Relaxed structures: Cu2CrS4

Sheets with different numbers of (001) layers were taken from layered Cu2CrS4, stacked as in the bulk. Indices refer to the conventional cell of the ordered crystal (P-42m). Each sheet stands free in vacuum, and its atoms and in-plane lattice relaxed.

Cu2CrS4 (P-42m), relaxed in r2SCAN+rVV10:
{"group": "P-42m", "cell": {"a": 5.207, "c": 5.123}, "sites": [["Cr", "1a", 0, 0, 0], ["Cu", "2e", 0, 0.5, 0], ["S", "4n", 0.2301, 0.2301, 0.2503]]}

A sheet of Cu2CrS4 (P-42m), 1 layer, relaxed in r2SCAN+rVV10:
7
Lattice="5.2146 0 0 0 5.2146 0 0 0 15.6155" pbc="T T F"
S 4.015 1.2 6.53
S 1.2 4.015 6.53
Cr 0 0 7.808
Cu 2.607 0 7.808
Cu 0 2.607 7.808
S 1.2 1.2 9.086
S 4.015 4.015 9.086

A sheet of Cu2CrS4 (P-42m), 1 layer, relaxed in rVV10:
7
Lattice="5.2891 0 0 0 5.2891 0 0 0 15.6155" pbc="T T F"
S 4.076 1.213 6.504
S 1.213 4.076 6.504
Cr 0 0 7.808
Cu 2.645 0 7.808
Cu 0 2.645 7.808
S 1.213 1.213 9.111
S 4.076 4.076 9.111

A sheet of Cu2CrS4 (P-42m), 2 layers, relaxed in r2SCAN+rVV10:
14
Lattice="5.2107 0 0 0 5.2107 0 0 0 20.7528" pbc="T T F"
S 4.008 1.203 6.527
S 1.203 4.008 6.527
Cr 0 0 7.796
Cu 2.605 0 7.811
Cu 0 2.605 7.811
S 1.194 1.194 9.088
S 4.016 4.016 9.088
S 4.016 1.194 11.664
S 1.194 4.016 11.664
Cu 2.605 0 12.942
Cu 0 2.605 12.942
Cr 0 0 12.956
S 1.203 1.203 14.226
S 4.008 4.008 14.226

A sheet of Cu2CrS4 (P-42m), 2 layers, relaxed in rVV10:
14
Lattice="5.2843 0 0 0 5.2843 0 0 0 20.7528" pbc="T T F"
S 4.068 1.217 6.496
S 1.217 4.068 6.496
Cr 0 0 7.788
Cu 2.642 0 7.805
Cu 0 2.642 7.805
S 1.207 1.207 9.108
S 4.077 4.077 9.108
S 4.077 1.207 11.645
S 1.207 4.077 11.645
Cu 2.642 0 12.948
Cu 0 2.642 12.948
Cr 0 0 12.965
S 1.217 1.217 14.257
S 4.068 4.068 14.257

A sheet of Cu2CrS4 (P-42m), 3 layers, relaxed in r2SCAN+rVV10:
21
Lattice="5.2089 0 0 0 5.2089 0 0 0 25.89" pbc="T T F"
S 4.006 1.203 6.527
S 1.203 4.006 6.527
Cr 0 0 7.797
Cu 2.604 0 7.812
Cu 0 2.604 7.812
S 1.194 1.194 9.089
S 4.015 4.015 9.089
S 4.011 1.198 11.663
S 1.198 4.011 11.663
Cr 0 0 12.945
Cu 2.604 0 12.945
Cu 0 2.604 12.945
S 1.198 1.198 14.227
S 4.011 4.011 14.227
S 4.015 1.194 16.801
S 1.194 4.015 16.801
Cr 0 0 18.093
Cu 2.604 0 18.078
Cu 0 2.604 18.078
S 1.203 1.203 19.363
S 4.006 4.006 19.363

A sheet of Cu2CrS4 (P-42m), 3 layers, relaxed in rVV10:
21
Lattice="5.2829 0 0 0 5.2829 0 0 0 25.89" pbc="T T F"
S 4.066 1.217 6.494
S 1.217 4.066 6.494
Cr 0 0 7.786
Cu 2.641 0 7.804
Cu 0 2.641 7.804
S 1.207 1.207 9.107
S 4.076 4.076 9.107
S 4.071 1.211 11.638
S 1.211 4.071 11.638
Cr 0 0 12.945
Cu 2.641 0 12.945
Cu 0 2.641 12.945
S 1.211 1.211 14.252
S 4.071 4.071 14.252
S 4.076 1.207 16.783
S 1.207 4.076 16.783
Cr 0 0 18.104
Cu 2.641 0 18.086
Cu 0 2.641 18.086
S 1.217 1.217 19.396
S 4.066 4.066 19.396
